Relaxed crystal structures

Ba4Pb3BiO12 (P2/m), relaxed in r2SCAN:
{"group": "P2/m", "cell": {"a": 6.126, "b": 6.08, "c": 8.576, "beta": 89.97}, "sites": [["Ba", "2m", 0.4971, 0, 0.7536], ["Ba", "2n", 0.0046, 0.5, 0.7538], ["Pb", "1a", 0, 0, 0], ["Pb", "1c", 0, 0, 0.5], ["Pb", "1e", 0.5, 0.5, 0], ["Bi", "1h", 0.5, 0.5, 0.5], ["O", "2m", 0.0573, 0, 0.2501], ["O", "2n", 0.4422, 0.5, 0.2533], ["O", "4o", 0.2507, 0.2507, 0.9688], ["O", "4o", 0.2541, 0.2532, 0.5312]]}

Pb4InTe5 (I4/mmm), relaxed in r2SCAN:
{"group": "I4/mmm", "cell": {"a": 4.576, "c": 32.542}, "sites": [["Pb", "4e", 0, 0, 0.1988], ["Pb", "4e", 0, 0, 0.3996], ["In", "2a", 0, 0, 0], ["Te", "2b", 0, 0, 0.5], ["Te", "4e", 0, 0, 0.0982], ["Te", "4e", 0, 0, 0.2997]]}

Pb2P3O10 (Cm), relaxed in r2SCAN:
{"group": "Cm", "cell": {"a": 5.536, "b": 14.834, "c": 4.914, "beta": 98.26}, "sites": [["Pb", "4b", 0, 0.1473, 0], ["P", "2a", 0.4526, 0, 0.7524], ["P", "4b", 0.0789, 0.3405, 0.4602], ["O", "2a", 0.2585, 0, 0.9393], ["O", "2a", 0.7163, 0, 0.873], ["O", "4b", 0.1558, 0.2831, 0.7176], ["O", "4b", 0.2976, 0.3886, 0.3776], ["O", "4b", 0.3929, 0.0839, 0.5512], ["O", "4b", 0.4148, 0.2079, 0.231]]}

Ba3PbBi2O9 (C2/m), relaxed in r2SCAN:
{"group": "C2/m", "cell": {"a": 10.624, "b": 6.123, "c": 15.049, "beta": 90.51}, "sites": [["Ba", "4i", 0.0028, 0, 0.2462], ["Ba", "4i", 0.3322, 0, 0.4161], ["Ba", "4i", 0.3348, 0, 0.9161], ["Pb", "4i", 0.3339, 0, 0.1663], ["Bi", "2a", 0, 0, 0], ["Bi", "2c", 0, 0, 0.5], ["Bi", "4i", 0.3317, 0, 0.6678], ["O", "4i", 0.1474, 0, 0.6089], ["O", "4i", 0.1851, 0, 0.0637], ["O", "4i", 0.4826, 0, 0.2704], ["O", "8j", 0.0616, 0.2493, 0.9069], ["O", "8j", 0.1095, 0.2548, 0.4249], ["O", "8j", 0.2271, 0.2517, 0.2391]]}

PbZnO3 (R3c), relaxed in r2SCAN:
{"group": "R3c", "cell": {"a": 5.429, "c": 14.352}, "sites": [["Pb", "6a", 0, 0, 0], ["Zn", "6a", 0, 0, 0.218], ["O", "18b", 0.042, 0.3595, 0.2749]]}

PbCd2O4 (Pbam), relaxed in r2SCAN:
{"group": "Pbam", "cell": {"a": 5.69, "b": 9.955, "c": 3.314}, "sites": [["Pb", "2a", 0, 0, 0], ["Cd", "4h", 0.0641, 0.3228, 0.5], ["O", "4g", 0.1395, 0.7988, 0], ["O", "4h", 0.2477, 0.038, 0.5]]}

PbSnSe2 (R-3m), relaxed in r2SCAN:
{"group": "R-3m", "cell": {"a": 4.313, "c": 21.149}, "sites": [["Pb", "3a", 0, 0, 0], ["Sn", "3b", 0, 0, 0.5], ["Se", "6c", 0, 0, 0.2473]]}
